Relaxed structures from a DFT study of the aqueous cleavage of the Si-Si bond of Si(SiH3)(SnH3)(OH)-SiH3 (a cluster model of SiGeSn) by HF; 3 further explicit waters

They can include metastable forms and fragments. Learned potentials proposed many of the starting structures.

The reactants' complex (1 F, 17 H, 4 O, 3 Si and 1 Sn atoms, singlet), relaxed in B3LYP-D4 in a continuum of water:
26
pbc="F F F"
O -0.192 0.052 -1.324
Si -1.141 -0.655 -0.136
Si -2.98 0.759 0.216
Sn 0.184 -0.898 2.084
Si -1.857 -2.792 -0.811
F 3.605 0.686 0.152
O 0.297 2.721 -1.05
O 2.258 -0.951 -1.562
O 2.067 2.366 0.905
H 0.719 -0.343 -1.454
H -3.744 0.98 -1.041
H -3.879 0.123 1.215
H -2.544 2.08 0.741
H -0.705 -1.803 3.244
H 0.526 0.633 2.798
H 1.688 -1.694 1.843
H -0.689 -3.682 -1.048
H -2.655 -2.729 -2.066
H -2.7 -3.394 0.257
H 1.544 2.004 1.642
H 0.682 3.087 -1.861
H 0.095 1.775 -1.256
H 2.285 -1.856 -1.213
H 2.791 -0.419 -0.93
H 1.406 2.544 0.172
H 2.938 1.406 0.484

The products' complex (1 F, 17 H, 4 O, 3 Si and 1 Sn atoms, singlet), relaxed in B3LYP-D4 in a continuum of water:
26
pbc="F F F"
O 1.233 -0.031 -1.218
Si 2.071 0.457 0.107
Si 1.441 2.667 0.618
Sn 1.92 -1.264 2.052
Si -2.203 0.285 1.457
F 3.655 0.524 -0.33
O 0.143 -2.405 -1.344
O -2.308 -1.306 -1.829
O -1.086 1.141 -2.195
H -3.119 -0.865 1.657
H 1.555 3.54 -0.581
H 2.311 3.202 1.697
H 0.032 2.676 1.09
H 3.487 -1.671 2.627
H 1.142 -2.711 1.552
H 1.024 -0.61 3.361
H -0.943 -0.189 0.844
H -2.844 1.286 0.571
H -1.904 0.909 2.77
H 0.881 -0.977 -1.274
H 0.163 -2.766 -0.443
H -0.794 -2.114 -1.494
H -2.731 -1.615 -2.644
H -0.204 0.822 -1.896
H -0.955 1.416 -3.116
H -1.966 -0.402 -2.039

An intermediate (1 F, 17 H, 4 O, 3 Si and 1 Sn atoms, singlet), relaxed in B3LYP-D4 in a continuum of water:
26
pbc="F F F"
O 0.078 1.419 -0.645
Si 0.626 -0.13 -1.054
Si 2.599 -0.248 -2.301
Sn 2.562 0.534 1.285
Si 0.113 -1.922 0.361
F -0.565 -0.373 -2.271
O -2.994 0.149 1.313
O -3.131 -0.339 -1.19
O -1.087 1.656 1.758
H -0.556 1.797 -1.278
H 3.458 -1.319 -1.731
H 2.366 -0.568 -3.742
H 3.341 1.039 -2.251
H 1.67 0.928 2.779
H 3.853 -0.403 2.067
H 3.452 2.068 1.182
H -0.302 -1.473 1.714
H 1.344 -2.747 0.491
H -0.974 -2.801 -0.166
H -2.16 0.801 1.536
H -3.817 0.608 1.555
H -2.267 -0.366 -1.651
H -3.53 -1.211 -1.346
H -3.031 -0.047 0.297
H -0.449 1.291 2.397
H -0.599 1.657 0.891
